Relaxed point defects in AgCuZnSnTe4 (I-4)

Each is one defect in a periodic cell, named by the atoms that it adds and removes. Nearby atoms may have rearranged, and its site needn't be the most stable one. Unless it was free, the lattice is the bulk crystal's, which may come from another functional.

One Ag vacancy (Ag15Cu16Sn16Te64Zn16, charge -1), relaxed in r2SCAN+rVV10:
127
Lattice="0 -12.4111 -12.3845 -12.4111 0 -12.3845 12.4111 0 -12.3845" pbc="T T T"
Te 1.406 -10.811 -32.541
Ag 3.096 -9.33 -30.968
Te -1.592 -11.012 -29.429
Te 4.621 -11.008 -29.418
Te 1.592 -7.625 -29.423
Sn -0.007 -9.316 -27.862
Cu -3.103 -6.211 -27.866
Sn 6.221 -9.327 -27.839
Te -4.51 -10.921 -26.322
Te 1.705 -10.921 -26.327
Te 7.943 -10.923 -26.311
Te -1.703 -7.708 -26.314
Te 4.506 -7.7 -26.323
Te 1.706 -4.707 -26.327
Ag 6.224 -12.41 -24.764
Zn -3.111 -9.315 -24.765
Zn 3.105 -9.308 -24.782
Ag 0.004 -6.201 -24.768
Zn 9.401 -9.37 -24.715
Ag 6.211 -6.212 -24.748
Zn 3.02 -3.061 -24.714
Te 11.035 -10.938 -23.386
Te 1.384 -1.497 -23.382
Te -7.726 -10.722 -23.216
Te -1.508 -10.72 -23.219
Te 4.697 -10.721 -23.228
Te -4.701 -7.901 -23.22
Te 1.515 -7.899 -23.222
Te 7.749 -7.93 -23.24
Te -1.505 -4.496 -23.234
Te 4.677 -4.496 -23.236
Cu 12.353 -9.409 -21.778
Cu 0.057 -3.02 -21.771
Sn 3.101 -12.408 -21.659
Sn 9.336 -12.374 -21.707
Cu -6.219 -9.313 -21.675
Cu 0.005 -9.308 -21.675
Cu 6.213 -9.31 -21.687
Sn -3.092 -6.197 -21.675
Sn 3.107 -6.198 -21.661
Sn 9.308 -6.222 -21.663
Cu -6.202 -3.104 -21.674
Sn 3.075 -0.047 -21.707
Te 11.029 -7.86 -20.179
Te 1.39 -4.561 -20.173
Te -1.405 -1.608 -20.156
Te -4.804 -10.804 -20.124
Te 1.399 -10.804 -20.118
Te 7.605 -10.807 -20.13
Te -7.613 -7.811 -20.124
Te -1.396 -7.811 -20.125
Te 4.811 -7.818 -20.131
Te -4.802 -4.602 -20.123
Te 7.612 -4.601 -20.126
Te 4.812 -1.61 -20.132
Zn 6.184 -12.398 -18.566
Ag -3.085 -9.326 -18.559
Ag 3.114 -9.314 -18.562
Ag 9.313 -9.302 -18.581
Zn -6.206 -6.206 -18.577
Zn 0.016 -6.186 -18.598
Zn 6.206 -6.207 -18.58
Zn 12.395 -6.233 -18.6
Ag -3.094 -3.087 -18.583
Ag 3.103 -3.106 -18.58
Ag 9.306 -3.098 -18.555
Zn 0.001 -0.003 -18.615
Zn 6.228 -0.017 -18.564
Te -1.585 -11.007 -17.005
Te 4.577 -11.021 -16.984
Te -4.614 -7.625 -17.035
Te 1.596 -7.612 -17.035
Te 7.796 -7.621 -17.028
Te -7.798 -4.795 -17.031
Te -1.592 -4.795 -17.036
Te 4.619 -4.792 -17.027
Te 10.819 -4.809 -17.031
Te -4.623 -1.412 -17.035
Te 1.593 -1.405 -17.044
Te 7.839 -1.394 -16.983
Sn 6.192 -9.309 -15.47
Cu -9.314 -6.207 -15.492
Cu -3.102 -6.215 -15.492
Cu 3.104 -6.205 -15.484
Sn -6.224 -3.09 -15.453
Sn 0.005 -3.1 -15.477
Sn 6.222 -3.103 -15.467
Cu -3.111 0.001 -15.496
Cu 3.108 -0.008 -15.492
Cu 3.001 -12.353 -15.394
Sn 0.037 -9.327 -15.438
Sn 12.372 -3.089 -15.433
Cu 9.408 -0.066 -15.39
Te -1.707 -7.713 -13.94
Te 4.482 -7.722 -13.926
Te -4.505 -4.716 -13.941
Te 1.704 -4.708 -13.932
Te 7.931 -4.694 -13.926
Te -7.945 -1.496 -13.924
Te -1.705 -1.493 -13.942
Te 4.51 -1.495 -13.933
Te 1.506 -11.017 -13.783
Te 10.906 -1.4 -13.776
Zn 3.06 -9.39 -12.443
Ag -0.002 -6.215 -12.382
Ag 6.207 -6.205 -12.395
Zn -3.103 -3.108 -12.398
Zn 3.11 -3.102 -12.38
Zn 9.356 -3.031 -12.435
Ag -6.224 -0.005 -12.381
Ag 0.001 0 -12.382
Te 1.507 -7.929 -10.854
Te -1.514 -4.519 -10.839
Te 4.697 -4.518 -10.834
Te -4.696 -1.696 -10.846
Te 1.508 -1.696 -10.834
Te 7.726 -1.7 -10.829
Sn 3.084 -6.221 -9.292
Cu -6.203 -3.109 -9.299
Cu -0.008 -3.109 -9.291
Sn -3.104 -0.006 -9.276
Te 1.395 -4.603 -7.739
Te -1.399 -1.61 -7.736
Te 4.799 -1.612 -7.738
Ag 3.084 -3.095 -6.17
Zn -0.001 -0.003 -6.178
Te 1.582 -1.414 -4.62
